Relaxed surfaces of Ti3C2Ga2Mg2 (P-3m1)

Miller indices refer to the conventional cell with roughly a = 3.1 Å, c = 16.2 Å. A slab's termination, or an adsorbate's site, needn't be the most stable one. Unless it was free, the lattice is the bulk crystal's, which may come from another functional.

A (0001) slab (2 C, 2 Ga, 2 Mg and 3 Ti atoms), relaxed in r2SCAN:
9
Lattice="3.0968 0 0 -1.5484 2.6819 0 0 0 28.196" pbc="T T F"
Mg 0 1.788 7.319
Ga 0 0 9.595
Ti 0 1.788 11.742
C 1.548 0.894 12.812
Ti 0 0 14.098
C 0 1.788 15.385
Ti 1.548 0.894 16.454
Ga 0 0 18.601
Mg 1.548 0.894 20.877
